Relaxed point defects in LiInMg3Te5 (P1)

Each is one defect in a periodic cell, named by the atoms that it adds and removes. Nearby atoms may have rearranged, and its site needn't be the most stable one. Unless it was free, the lattice is the bulk crystal's, which may come from another functional.

Li in place of one Te atom (In5Li6Mg15Te24, charge +3), relaxed in r2SCAN+rVV10:
50
Lattice="6.427 -7.1788 7.1583 6.4212 -7.2044 -7.1778 9.6383 7.1949 0.0176" pbc="T T T"
Mg 9.17 -3.624 -5.873
Te 14.417 0.731 -5.002
Mg 12.807 -1.302 -4.173
Mg 9.139 -9.236 -4.101
Te 14.48 -3.483 -3.56
Te 7.929 -3.505 -3.42
Mg 6.266 -5.756 -2.87
Mg 9.63 1.626 -2.831
Mg 13.302 -5.545 -2.241
Te 14.478 -7.979 -2.098
Te 8.025 -7.793 -2.097
Te 4.803 -0.656 -1.977
Li 7.78 -0.599 -1.994
Te 11.178 -0.598 -2.031
In 12.759 -10.076 -1.405
In 3.257 -2.927 -1.335
In 9.789 -2.884 -1.301
In 16.082 -2.77 -1.288
Te 17.545 -5.049 -0.653
Te 4.774 -5.12 -0.626
Te 11.21 -5.127 -0.56
Te 7.896 2.059 -0.618
Li 9.514 -7.185 0.08
Li 15.988 -7.175 0.121
Li 22.349 -7.157 0.073
Li 12.773 0.001 0.124
Li 6.22 0.041 0.276
Te 11.078 -9.316 0.663
Te 7.983 -2.061 0.722
Te 11.133 5.106 0.685
Te 17.715 -9.232 0.778
Te 14.372 -2.124 0.796
Mg 19.247 -4.368 1.437
Mg 6.507 -4.349 1.395
Mg 9.646 2.844 1.424
Mg 12.921 -4.364 1.586
Te 8.046 -6.45 2.193
Te 11.23 0.77 2.188
Te 14.417 -6.579 2.32
Mg 12.573 -8.595 2.819
Mg 9.663 -1.349 2.863
Mg 16.017 -1.315 2.895
Te 4.812 -3.698 3.571
Te 11.177 -3.588 3.627
Te 17.693 -3.473 3.606
Mg 9.528 -5.729 4.365
Mg 12.732 1.345 4.397
Te 14.448 -0.71 5.104
In 12.831 -2.855 5.765
Te 7.927 -5.053 6.551

Li in place of one Te atom (In5Li6Mg15Te24, charge -1), relaxed in r2SCAN+rVV10:
50
Lattice="6.427 -7.1788 7.1583 6.4212 -7.2044 -7.1778 9.6383 7.1949 0.0176" pbc="T T T"
Mg 10.315 -3.827 -5.728
Te 11.279 -6.422 -5.124
Te 14.269 0.453 -5.108
Mg 12.435 -1.745 -4.611
Mg 9.694 -8.545 -4.384
Li 9.587 -1.492 -4.174
Te 14.427 -3.606 -3.665
Te 8.026 -3.703 -3.625
Mg 6.221 -5.916 -3.01
Mg 12.865 -5.833 -2.977
Mg 9.469 1.501 -2.736
Te 8.032 -7.9 -2.214
Te 14.58 -7.907 -2.166
Te 4.823 -0.693 -2.144
Te 11.179 -0.717 -2.127
In 16.095 -2.918 -1.489
In 13.015 -10.11 -1.424
In 3.233 -2.875 -1.428
In 9.629 -2.968 -1.344
Te 11.273 -5.162 -0.767
Te 17.69 -5.115 -0.76
Te 4.805 -5.096 -0.743
Te 7.873 2.344 -0.703
Li 12.918 -14.243 -0.036
Li 16.209 -7.333 -0.022
Li 9.609 -7.246 -0.034
Li 12.83 -0.034 0.024
Li 6.476 0.099 -0.035
Te 11.246 -9.392 0.655
Te 14.483 -2.18 0.678
Te 7.979 -2.118 0.719
Te 11.239 5.074 0.718
Mg 9.656 2.817 1.334
Mg 6.504 -4.384 1.387
Mg 12.916 -4.387 1.355
Mg 19.341 -4.431 1.387
Te 14.526 -6.579 2.109
Te 8.094 -6.504 2.093
Te 11.273 0.725 2.118
Mg 9.749 -1.483 2.801
Mg 12.784 -8.666 2.856
Mg 16.077 -1.382 2.862
Te 11.332 -3.645 3.469
Te 17.677 -3.637 3.544
Te 4.889 -3.548 3.557
Mg 12.918 1.404 4.234
Mg 9.617 -5.69 4.256
Te 14.595 -0.607 5.013
In 12.422 -2.417 6.095
Te 8.34 -4.885 6.641

Li in place of one Te atom (In5Li6Mg15Te24, charge -3), relaxed in r2SCAN+rVV10:
50
Lattice="6.427 -7.1788 7.1583 6.4212 -7.2044 -7.1778 9.6383 7.1949 0.0176" pbc="T T T"
Mg 10.148 -3.683 -5.864
Mg 12.29 -1.351 -5.382
Te 11.14 -6.303 -5.189
Te 14.587 0.537 -4.947
Mg 9.597 -8.425 -4.313
Li 9.527 -1.422 -4.231
Te 14.054 -3.342 -4.032
Te 8 -3.614 -3.547
Mg 12.774 -5.58 -3.095
Mg 9.608 1.449 -2.887
Mg 6.407 -5.907 -2.794
Te 11.295 -0.721 -2.309
Te 14.402 -7.784 -2.195
Te 8.111 -7.893 -2.088
Te 4.756 -0.679 -2.097
In 16.353 -3.477 -1.86
In 12.878 -10.031 -1.48
In 3.177 -2.886 -1.378
In 9.67 -2.836 -1.348
Te 8.07 2.079 -0.782
Te 4.775 -5.079 -0.651
Te 11.328 -5.005 -0.714
Te 14.618 -12.034 -0.613
Te 17.914 -6.051 -0.226
Li 12.92 -14.251 -0.064
Li 9.691 -7.122 -0.054
Li 6.427 0.074 0.02
Li 15.939 -7.798 0.142
Li 12.843 -0.128 0.082
Te 14.633 -2.228 0.485
Te 11.175 -9.386 0.678
Te 8 -2.092 0.788
Te 11.191 5.059 0.762
Mg 12.96 -4.167 1.442
Mg 9.533 2.824 1.427
Mg 19.476 -4.557 1.458
Mg 6.446 -4.335 1.476
Te 14.369 -6.534 2.126
Te 8.143 -6.408 2.081
Te 11.255 0.769 2.218
Mg 16.127 -1.394 2.633
Mg 12.713 -8.639 2.893
Mg 9.718 -1.41 2.916
Te 17.744 -3.608 3.501
Te 4.708 -3.587 3.603
Te 11.367 -3.523 3.661
Mg 9.615 -5.626 4.279
Mg 12.821 1.235 4.492
Te 14.767 -0.676 4.88
In 12.881 -2.578 6.254

Li in place of one Te atom (In5Li6Mg15Te24, charge -2, atomic moments summing to 0.3 μB), relaxed in r2SCAN+rVV10:
50
Lattice="6.427 -7.1788 7.1583 6.4212 -7.2044 -7.1778 9.6383 7.1949 0.0176" pbc="T T T"
Mg 10.217 -3.843 -6.005
Te 11.179 -6.367 -5.212
Mg 12.582 -1.075 -5.247
Te 14.768 0.714 -4.955
Mg 9.608 -8.47 -4.292
Li 9.567 -1.369 -4.289
Te 14.072 -3.265 -4.03
Te 8.131 -3.605 -3.66
Mg 12.778 -5.543 -3.14
Mg 9.589 1.494 -2.871
Mg 6.537 -5.873 -2.742
Te 11.325 -0.671 -2.377
Te 14.365 -7.783 -2.315
Te 8.11 -7.972 -2.067
Te 4.788 -0.685 -2.112
In 16.271 -3.482 -1.751
In 12.857 -10.011 -1.499
In 3.215 -2.879 -1.367
In 9.738 -2.84 -1.416
Te 11.321 -5.045 -0.762
Te 4.824 -5.068 -0.67
Te 8.051 2.073 -0.734
Te 17.963 -6.115 -0.086
Li 15.738 -7.516 0.007
Li 9.612 -7.11 -0.005
Li 6.458 0.01 -0.002
Li 12.842 -0.058 0.09
Te 14.575 -2.19 0.529
Te 11.184 -9.323 0.662
Te 8.046 -2.14 0.711
Te 11.221 5.074 0.76
Mg 12.931 -4.184 1.39
Mg 9.559 2.871 1.433
Mg 19.505 -4.466 1.5
Mg 6.453 -4.345 1.488
Te 8.02 -6.495 2.149
Te 14.347 -6.518 2.161
Te 11.253 0.797 2.248
Mg 15.997 -1.458 2.77
Mg 9.725 -1.417 2.844
Mg 12.733 -8.671 2.883
Te 17.744 -3.595 3.535
Te 4.694 -3.65 3.626
Te 11.317 -3.578 3.592
Mg 9.594 -5.679 4.245
Mg 12.792 1.177 4.559
Te 14.569 -0.882 5.059
In 12.605 -2.814 6.273
Te 8.198 -4.81 6.521
Li 6.527 -7.069 7.08

Li in place of one Te atom (In5Li6Mg15Te24, charge -4, atomic moments summing to 0.6 μB), relaxed in r2SCAN+rVV10:
50
Lattice="6.427 -7.1788 7.1583 6.4212 -7.2044 -7.1778 9.6383 7.1949 0.0176" pbc="T T T"
Mg 10.068 -3.683 -5.829
Mg 12.273 -1.341 -5.31
Te 11.13 -6.279 -5.162
Te 14.628 0.5 -5.015
Mg 9.594 -8.413 -4.317
Li 9.526 -1.439 -4.136
Te 14.058 -3.376 -4.034
Te 7.923 -3.628 -3.677
Mg 12.793 -5.619 -3.053
Mg 6.409 -5.868 -2.857
Mg 9.675 1.467 -2.891
Te 11.438 -0.595 -2.44
Te 8.078 -7.879 -2.114
Te 14.44 -7.802 -2.124
Te 4.773 -0.66 -2.114
In 16.332 -3.461 -1.845
In 12.872 -10.033 -1.477
In 3.209 -2.877 -1.389
In 9.695 -2.824 -1.293
Te 8.097 2.071 -0.792
Te 4.795 -5.074 -0.668
Te 11.419 -5.142 -0.675
Te 17.902 -6.06 -0.223
Li 9.677 -7.135 -0.082
Li 12.819 -0.111 0.012
Li 6.41 0.097 0.046
Li 15.938 -7.8 0.216
Te 14.614 -2.212 0.494
Te 11.128 -9.401 0.648
Te 11.204 5.051 0.75
Te 7.862 -2.042 0.938
Mg 12.978 -4.21 1.427
Mg 9.542 2.812 1.425
Mg 19.492 -4.591 1.456
Mg 6.409 -4.302 1.51
Te 8.129 -6.387 2.051
Te 14.385 -6.541 2.175
Te 11.251 0.745 2.211
Mg 16.129 -1.368 2.627
Mg 12.694 -8.659 2.846
Mg 9.679 -1.428 2.935
Te 17.768 -3.559 3.478
Te 4.657 -3.594 3.638
Te 11.39 -3.518 3.651
Mg 9.63 -5.614 4.235
Mg 12.802 1.223 4.497
Te 14.761 -0.676 4.876
In 12.875 -2.586 6.289
Te 8.206 -4.843 6.519
Li 6.537 -7.052 7.076

Mg in place of one Te atom (In5Li5Mg16Te24, charge +4), loosely relaxed in r2SCAN+rVV10:
50
Lattice="6.427 -7.1788 7.1583 6.4212 -7.2044 -7.1778 9.6383 7.1949 0.0176" pbc="T T T"
Mg 8.776 -5.785 -5.313
Te 11.32 -6.681 -5.055
Te 14.824 0.721 -5.06
Mg 9.908 -8.886 -4.237
Mg 13.37 -1.271 -3.99
Te 8.095 -3.77 -3.538
Te 14.561 -3.745 -3.518
Mg 12.784 -5.968 -2.919
Mg 9.772 1.326 -2.723
Mg 6.388 -5.802 -2.643
Te 14.493 -8.066 -2.194
Te 8.184 -7.947 -2.205
Te 11.377 -0.881 -2.119
Te 4.962 -0.831 -2.132
In 9.671 -3.046 -1.35
In 16.321 -2.913 -1.37
In 12.917 -10.266 -1.282
Li 12.933 -3.02 -1.311
In 3.36 -2.944 -1.318
Te 11.372 -5.179 -0.64
Te 17.863 -5.155 -0.633
Te 8.113 1.964 -0.556
Te 4.799 -5.188 -0.526
Mg 15.733 -6.809 -0.118
Li 9.68 -7.295 -0.043
Li 6.405 -0.142 0.02
Li 12.884 -0.117 0.138
Te 11.26 -9.36 0.722
Te 8.077 -2.193 0.735
Te 14.577 -2.309 0.765
Te 11.375 5.147 0.802
Mg 6.617 -4.456 1.444
Mg 9.86 2.93 1.426
Mg 12.983 -4.515 1.563
Mg 19.498 -4.39 1.581
Te 8.183 -6.601 2.049
Te 11.273 0.701 2.105
Te 14.568 -6.654 2.319
Mg 9.751 -1.429 2.797
Mg 12.885 -8.818 2.873
Mg 16.269 -1.473 2.873
Te 11.242 -3.71 3.58
Te 5.004 -3.853 3.658
Te 17.779 -3.704 3.67
Mg 9.666 -6.015 4.245
Mg 12.847 1.279 4.222
Te 14.568 -0.77 5.005
In 13.353 -3.181 5.253
Te 8.277 -5.08 6.439
Li 6.579 -7.202 6.976

Mg in place of one Te atom (In5Li5Mg16Te24, charge -2), relaxed in r2SCAN+rVV10:
50
Lattice="6.427 -7.1788 7.1583 6.4212 -7.2044 -7.1778 9.6383 7.1949 0.0176" pbc="T T T"
Li 15.983 -0.11 -6.848
Mg 9.786 -4.359 -5.859
Te 11.173 -6.663 -5.276
Te 16.77 -2.407 -5.272
Te 14.247 0.704 -4.913
Mg 13.709 -2.088 -4.531
Mg 9.506 -8.55 -4.131
Te 8.086 -3.631 -3.7
Mg 13.012 -5.553 -3.47
Mg 9.776 1.423 -3.043
Mg 6.27 -5.69 -2.849
Te 11.46 -0.898 -2.391
Te 14.42 -7.852 -2.267
In 16.057 -2.487 -2.314
Te 4.917 -0.78 -2.325
Te 8.229 -7.48 -1.94
In 12.877 -10.078 -1.522
In 9.681 -2.882 -1.501
Mg 13.401 -2.776 -1.422
Te 17.507 -4.751 -0.956
In 2.828 -2.508 -0.953
Te 11.574 -4.95 -0.898
Te 8.134 1.995 -0.837
Te 4.679 -4.956 -0.728
Li 16.236 -7.14 -0.207
Li 6.401 -0.063 -0.223
Li 12.703 0.163 0.02
Li 9.83 -7.106 0.19
Te 8.054 -2.179 0.642
Te 11.28 -9.389 0.662
Te 17.9 -9.366 0.731
Te 14.18 -1.952 1.052
Mg 6.427 -4.406 1.285
Mg 19.157 -4.331 1.287
Mg 13.01 -4.36 1.592
Mg 8.989 2.405 1.839
Te 14.644 -6.538 1.969
Te 8.069 -6.432 2.163
Te 11.118 0.663 2.169
Mg 12.955 -8.571 2.749
Mg 9.659 -1.523 2.845
Mg 16.13 -1.398 2.903
Te 4.786 -3.606 3.481
Te 17.723 -3.554 3.526
Te 11.207 -3.715 3.633
Mg 12.75 1.4 4.289
Mg 9.614 -5.914 4.375
Te 14.534 -0.657 5.13
In 13 -2.94 5.7
Te 7.975 -5.11 6.498

Mg in place of one Te atom (In5Li5Mg16Te24, charge +3, atomic moments summing to 0.5 μB), loosely relaxed in r2SCAN+rVV10:
50
Lattice="6.427 -7.1788 7.1583 6.4212 -7.2044 -7.1778 9.6383 7.1949 0.0176" pbc="T T T"
Mg 8.611 -5.992 -5.236
Te 11.275 -6.622 -5.059
Te 14.826 0.713 -5.091
Mg 9.973 -8.905 -4.275
Mg 13.342 -1.313 -4.079
Te 8.096 -3.77 -3.585
Te 14.56 -3.757 -3.549
Mg 12.77 -5.977 -2.908
Mg 9.701 1.382 -2.724
Mg 6.349 -5.754 -2.649
Te 8.173 -7.92 -2.284
Te 14.515 -8.064 -2.204
Te 11.36 -0.87 -2.196
Te 4.958 -0.797 -2.121
In 9.664 -3.042 -1.388
In 16.324 -2.914 -1.421
In 12.983 -10.298 -1.284
Li 12.948 -2.999 -1.339
In 3.352 -2.906 -1.327
Te 17.873 -5.151 -0.674
Te 11.398 -5.137 -0.615
Te 8.086 1.997 -0.582
Te 4.774 -5.169 -0.514
Li 9.703 -7.281 -0.099
Mg 15.829 -6.905 -0.119
Li 6.45 -0.105 0.031
Li 12.842 -0.114 0.097
Te 11.282 -9.363 0.684
Te 14.604 -2.25 0.714
Te 8.086 -2.207 0.718
Te 11.356 5.135 0.812
Mg 6.663 -4.491 1.437
Mg 9.846 2.841 1.368
Mg 19.497 -4.391 1.535
Mg 13.038 -4.436 1.612
Te 8.209 -6.656 2.037
Te 11.295 0.66 2.153
Te 14.584 -6.645 2.264
Mg 9.802 -1.528 2.801
Mg 12.879 -8.789 2.865
Mg 16.248 -1.498 2.904
Te 11.324 -3.702 3.639
Te 5.045 -3.865 3.656
Te 17.809 -3.72 3.652
Mg 9.69 -5.929 4.217
Mg 12.95 1.198 4.237
Te 14.572 -0.873 5.009
In 12.876 -2.948 5.952
Te 8.373 -5.056 6.513
Li 6.591 -7.17 6.885

Mg in place of one Te atom (In5Li5Mg16Te24, charge +1, atomic moments summing to 0.6 μB), relaxed in r2SCAN+rVV10:
50
Lattice="6.427 -7.1788 7.1583 6.4212 -7.2044 -7.1778 9.6383 7.1949 0.0176" pbc="T T T"
Mg 9.422 -4.907 -5.556
Te 11.448 -6.631 -5.179
Te 14.612 0.593 -5.048
Mg 9.759 -8.687 -4.396
Mg 13.24 -1.364 -3.789
Te 8.131 -3.537 -3.563
Te 14.559 -3.751 -3.538
Mg 12.79 -5.861 -2.95
Mg 6.421 -5.699 -2.891
Mg 9.48 1.46 -2.806
Te 8.334 -7.596 -2.287
Te 4.867 -0.775 -2.176
Te 14.564 -7.969 -2.09
Te 11.211 -0.68 -2.097
In 16.534 -2.741 -1.465
In 12.867 -10.145 -1.388
In 3.287 -2.962 -1.407
In 9.808 -2.962 -1.307
Te 4.835 -5.173 -0.686
Te 7.861 2.272 -0.701
Te 17.73 -5.393 -0.621
Te 11.421 -5.149 -0.621
Li 14.844 -5.123 -0.559
Li 6.582 -0.055 -0.156
Mg 16.572 -7.874 0.01
Li 9.676 -7.201 0.049
Li 12.877 -0.141 0.086
Te 11.186 -9.429 0.704
Te 14.535 -2.313 0.658
Te 8.056 -2.215 0.72
Te 11.273 5.015 0.717
Mg 9.678 2.774 1.327
Mg 6.536 -4.452 1.418
Mg 19.355 -4.515 1.486
Mg 12.919 -4.344 1.653
Te 14.653 -6.628 1.975
Te 8.018 -6.64 2.116
Te 11.273 0.673 2.124
Mg 12.85 -8.615 2.779
Mg 9.748 -1.5 2.816
Mg 16.002 -1.524 2.904
Te 4.863 -3.693 3.585
Te 17.702 -3.691 3.588
Te 11.24 -3.671 3.709
Mg 9.594 -5.869 4.215
Mg 12.88 1.253 4.281
Te 14.405 -0.877 5.066
In 12.388 -2.616 6.275
Te 8.053 -5.127 6.444
Li 16.053 -0.1 7.059

Mg in place of one Te atom (In5Li5Mg16Te24, charge -1, atomic moments summing to 0.3 μB), relaxed in r2SCAN+rVV10:
50
Lattice="6.427 -7.1788 7.1583 6.4212 -7.2044 -7.1778 9.6383 7.1949 0.0176" pbc="T T T"
Li 15.98 -0.007 -7.097
Mg 9.665 -4.32 -5.826
Te 11.241 -6.468 -5.197
Te 14.392 0.352 -4.908
Mg 13.074 -2.151 -4.386
Mg 9.617 -8.491 -4.284
Te 8.016 -3.66 -3.596
Mg 12.915 -5.335 -3.326
Mg 6.384 -5.906 -2.89
Mg 9.636 1.409 -2.806
In 16.205 -3.033 -2.721
Te 14.349 -7.669 -2.216
Te 11.331 -0.847 -2.232
Te 4.845 -0.692 -2.174
Te 8.159 -7.816 -2.049
In 12.827 -9.932 -1.488
Mg 13.398 -2.909 -1.509
In 3.261 -2.874 -1.402
In 9.619 -2.911 -1.376
Te 4.794 -5.107 -0.706
Te 11.414 -5 -0.735
Te 17.569 -4.913 -0.736
Te 8.103 2.175 -0.588
Li 16.047 -7.061 -0.056
Li 6.44 0.028 -0.065
Li 9.736 -7.216 0.081
Li 12.718 0.033 0.107
Te 17.63 -9.276 0.661
Te 7.989 -2.135 0.742
Te 11.253 5.106 0.714
Te 11.22 -9.447 0.759
Te 14.318 -2.053 0.903
Mg 19.35 -4.603 1.36
Mg 6.435 -4.369 1.427
Mg 12.924 -4.303 1.617
Mg 9.627 3.031 1.703
Te 8.063 -6.477 2.12
Te 14.507 -6.492 2.181
Te 11.152 0.77 2.171
Mg 12.879 -8.615 2.835
Mg 9.602 -1.354 2.913
Mg 16.131 -1.432 2.869
Te 17.744 -3.659 3.546
Te 4.756 -3.583 3.548
Te 11.147 -3.608 3.658
Mg 9.51 -5.797 4.35
Mg 12.717 1.404 4.374
Te 14.495 -0.678 5.032
In 12.904 -2.862 5.763
Te 7.904 -4.989 6.466

In in place of one Te atom (In6Li5Mg15Te24, charge +3), relaxed in r2SCAN+rVV10:
50
Lattice="6.427 -7.1788 7.1583 6.4212 -7.2044 -7.1778 9.6383 7.1949 0.0176" pbc="T T T"
In 10.414 -3.488 -6.05
Te 11.108 -6.389 -5.054
Mg 8.181 -6.252 -5.124
Te 14.699 0.862 -5.055
Mg 9.89 -8.776 -4.225
Mg 13.295 -1.194 -3.897
Te 8.108 -3.602 -3.71
Te 14.47 -3.646 -3.629
Mg 12.743 -5.802 -2.875
Mg 9.624 1.469 -2.855
Mg 6.278 -5.523 -2.655
Te 8.023 -7.774 -2.326
Te 14.508 -7.864 -2.177
Te 11.261 -0.664 -2.193
Te 4.934 -0.624 -2.156
In 16.134 -2.838 -1.458
In 9.719 -2.88 -1.444
In 3.301 -2.721 -1.417
In 12.946 -10.014 -1.33
Te 11.236 -5.067 -0.698
Te 17.756 -4.982 -0.688
Te 8.019 2.16 -0.624
Te 4.704 -4.963 -0.532
Li 9.578 -7.153 -0.114
Li 15.9 -6.872 -0.058
Li 12.789 0.01 -0.005
Li 6.332 0.047 0.053
Te 14.484 -2.052 0.638
Te 8.045 -2.026 0.622
Te 11.24 -9.187 0.683
Te 11.32 5.296 0.787
Mg 12.959 -4.292 1.328
Mg 6.612 -4.267 1.397
Mg 19.394 -4.198 1.439
Mg 9.767 3.043 1.394
Te 11.243 0.842 2.042
Te 8.142 -6.43 2.057
Te 14.505 -6.401 2.164
Mg 16.189 -1.346 2.718
Mg 12.898 -8.532 2.803
Mg 9.642 -1.251 2.765
Te 11.179 -3.544 3.457
Te 5.005 -3.709 3.646
Te 17.719 -3.541 3.619
Mg 12.736 1.48 4.217
Mg 9.618 -5.794 4.258
Te 14.487 -0.617 4.868
In 13.223 -2.996 5.189
Te 8.203 -4.964 6.572
Li 16.013 0.047 6.958

In in place of one Te atom (In6Li5Mg15Te24, charge -1), relaxed in r2SCAN+rVV10:
50
Lattice="6.427 -7.1788 7.1583 6.4212 -7.2044 -7.1778 9.6383 7.1949 0.0176" pbc="T T T"
In 11.238 -2.408 -5.947
Mg 9.345 -4.38 -5.834
Te 11.174 -6.405 -5.139
Te 14.69 0.823 -4.988
Mg 9.627 -8.547 -4.383
Mg 12.944 -1.138 -4.194
Te 14.445 -3.52 -3.621
Te 7.969 -3.667 -3.45
Mg 12.779 -5.727 -3.014
Mg 9.557 1.435 -2.794
Mg 6.392 -5.84 -2.687
Te 14.438 -7.901 -2.27
Te 4.812 -0.686 -2.158
Te 8.079 -7.993 -2.132
Te 11.313 -0.568 -1.957
In 12.851 -10.067 -1.486
In 16.163 -3.045 -1.429
In 3.241 -2.871 -1.409
In 9.756 -2.819 -1.419
Te 11.301 -5.064 -0.752
Te 7.935 2.23 -0.733
Te 17.769 -5.224 -0.617
Te 4.738 -5.096 -0.593
Li 9.673 -7.166 -0.078
Li 15.891 -7.15 -0.126
Li 6.409 0.078 -0.019
Li 12.833 -0.045 0.243
Te 11.265 -9.277 0.68
Te 14.519 -2.213 0.688
Te 8.014 -2.083 0.661
Te 11.195 5.096 0.693
Mg 12.983 -4.425 1.408
Mg 6.526 -4.312 1.402
Mg 19.433 -4.331 1.449
Mg 9.616 2.873 1.353
Te 8.088 -6.486 2.001
Te 14.566 -6.591 2.139
Te 11.174 0.776 2.212
Mg 9.696 -1.468 2.788
Mg 16.14 -1.399 2.792
Mg 12.876 -8.639 2.88
Te 4.785 -3.566 3.505
Te 11.291 -3.639 3.468
Te 17.71 -3.624 3.558
Mg 9.595 -5.737 4.173
Mg 12.856 1.397 4.28
Te 14.491 -0.718 4.869
In 12.611 -2.628 5.937
Te 7.872 -5.158 6.299
Li 15.902 -0.067 7.077

In in place of one Te atom (In6Li5Mg15Te24, charge -3), relaxed in r2SCAN+rVV10:
50
Lattice="6.427 -7.1788 7.1583 6.4212 -7.2044 -7.1778 9.6383 7.1949 0.0176" pbc="T T T"
Li 15.928 -0.207 -6.975
Mg 9.527 -4.432 -5.878
Te 11.097 -6.507 -5.083
Te 14.356 0.35 -4.808
Mg 9.618 -8.692 -4.249
Mg 12.696 -1.935 -4.215
In 14.728 -3.912 -3.824
Te 8.001 -3.614 -3.572
Mg 12.288 -5.129 -3.035
Mg 9.561 1.41 -3.022
Mg 6.452 -5.923 -2.889
Te 14.554 -6.652 -2.555
Te 11.147 -0.73 -2.158
Te 4.91 -0.65 -2.163
Te 8.168 -7.888 -2.022
In 16.068 -2.992 -1.587
In 13.491 -9.685 -1.55
In 3.34 -2.847 -1.426
In 9.499 -2.813 -1.273
Te 8.011 2.09 -0.825
Te 4.898 -5.066 -0.725
Te 17.854 -5.058 -0.592
Te 11.063 -4.999 -0.544
Li 15.99 -6.994 -0.203
Li 12.997 -0.126 -0.157
Li 6.352 0.089 0.068
Li 9.681 -7.347 0.174
Te 17.456 -9.316 0.621
Te 11.375 -9.453 0.673
Te 11.293 4.969 0.701
Te 14.564 -2.157 0.769
Te 7.884 -2.048 0.863
Mg 9.894 2.638 1.249
Mg 19.571 -4.475 1.467
Mg 6.397 -4.351 1.529
Mg 12.853 -4.2 1.462
Te 14.408 -6.437 1.999
Te 11.544 0.546 1.989
Te 8.033 -6.482 2.187
Mg 12.844 -8.584 2.777
Mg 16.095 -1.428 2.931
Mg 9.569 -1.118 2.934
Te 17.77 -3.632 3.562
Te 11.065 -3.53 3.617
Te 4.853 -3.584 3.665
Mg 12.825 1.462 4.29
Mg 9.482 -5.794 4.433
Te 14.46 -0.726 5.094
In 12.808 -2.869 5.763
Te 7.83 -5.302 6.542

In in place of one Te atom (In6Li5Mg15Te24, charge +2, atomic moments summing to 0.5 μB), relaxed in r2SCAN+rVV10:
50
Lattice="6.427 -7.1788 7.1583 6.4212 -7.2044 -7.1778 9.6383 7.1949 0.0176" pbc="T T T"
In 10.531 -3.484 -6.145
Mg 8.216 -6.204 -5.159
Te 11.138 -6.373 -5.093
Te 14.722 0.892 -5.073
Mg 9.9 -8.772 -4.268
Mg 13.305 -1.157 -3.908
Te 8.11 -3.602 -3.72
Te 14.495 -3.606 -3.644
Mg 12.768 -5.768 -2.902
Mg 9.547 1.513 -2.867
Mg 6.294 -5.495 -2.668
Te 14.522 -7.861 -2.26
Te 8.056 -7.744 -2.345
Te 4.927 -0.615 -2.159
Te 11.234 -0.64 -2.239
In 9.743 -2.893 -1.478
In 16.154 -2.793 -1.455
In 12.974 -9.995 -1.356
In 3.287 -2.716 -1.429
Te 11.276 -5.063 -0.696
Te 17.773 -4.944 -0.714
Te 8.028 2.151 -0.645
Te 4.695 -4.97 -0.549
Li 15.897 -6.833 -0.154
Li 9.58 -7.123 -0.092
Li 6.423 0.033 0.033
Li 12.749 0.011 -0.02
Te 8.064 -2.094 0.604
Te 14.47 -2.042 0.629
Te 11.259 -9.181 0.662
Te 11.307 5.293 0.78
Mg 6.626 -4.328 1.391
Mg 12.983 -4.288 1.388
Mg 19.392 -4.18 1.428
Mg 9.758 2.971 1.35
Te 8.062 -6.543 2.082
Te 14.535 -6.446 2.096
Te 11.274 0.818 2.089
Mg 9.716 -1.358 2.728
Mg 12.903 -8.533 2.807
Mg 16.034 -1.395 2.852
Te 11.254 -3.569 3.48
Te 5.016 -3.705 3.633
Te 17.715 -3.549 3.602
Mg 9.648 -5.756 4.16
Mg 12.827 1.402 4.254
Te 14.371 -0.76 5.008
In 12.685 -2.888 5.883
Te 8.287 -4.909 6.537
Li 6.399 -7.084 6.869

In in place of one Te atom (In6Li5Mg15Te24, charge -2, atomic moments summing to 0.4 μB), relaxed in r2SCAN+rVV10:
50
Lattice="6.427 -7.1788 7.1583 6.4212 -7.2044 -7.1778 9.6383 7.1949 0.0176" pbc="T T T"
Mg 9.606 -3.977 -5.824
Te 11.125 -6.257 -5.249
Te 14.734 0.662 -4.928
Mg 9.611 -8.412 -4.373
Mg 13.044 -1.34 -4.049
Te 14.501 -3.632 -3.603
Te 7.983 -3.489 -3.561
Mg 12.669 -5.632 -3.07
Mg 9.585 1.381 -2.923
Mg 6.499 -5.732 -2.753
Te 14.213 -7.89 -2.344
Te 8.175 -7.762 -2.155
Te 4.739 -0.681 -2.129
Te 11.289 -0.618 -1.986
In 12.72 -10.098 -1.514
In 16.726 -3.317 -1.485
In 3.192 -2.895 -1.406
In 9.659 -2.809 -1.387
Te 8.065 2.126 -0.78
Te 4.769 -5.079 -0.658
Te 11.268 -4.997 -0.729
Te 17.801 -6.176 -0.256
Li 15.399 -7.304 -0.034
Li 9.685 -7.137 -0.035
Li 6.4 0.102 -0.035
Li 12.906 -0.089 0.216
Te 14.661 -2.203 0.495
Te 11.092 -9.448 0.678
Te 7.945 -2.091 0.718
Te 11.192 5.069 0.722
In 17.735 -8.94 0.851
Mg 12.953 -4.16 1.374
Mg 9.62 2.826 1.391
Mg 19.374 -4.624 1.462
Mg 6.423 -4.328 1.464
Te 8.097 -6.422 2.053
Te 14.278 -6.455 2.188
Te 11.221 0.723 2.216
Mg 16.145 -1.421 2.652
Mg 12.691 -8.59 2.833
Mg 9.64 -1.432 2.846
Te 4.606 -3.625 3.542
Te 17.709 -3.65 3.515
Te 11.293 -3.549 3.549
Mg 9.588 -5.669 4.23
Mg 12.744 1.233 4.458
Te 14.682 -0.709 4.846
In 12.892 -2.698 5.926
Te 7.998 -4.964 6.432
Li 16.053 0.022 7.094
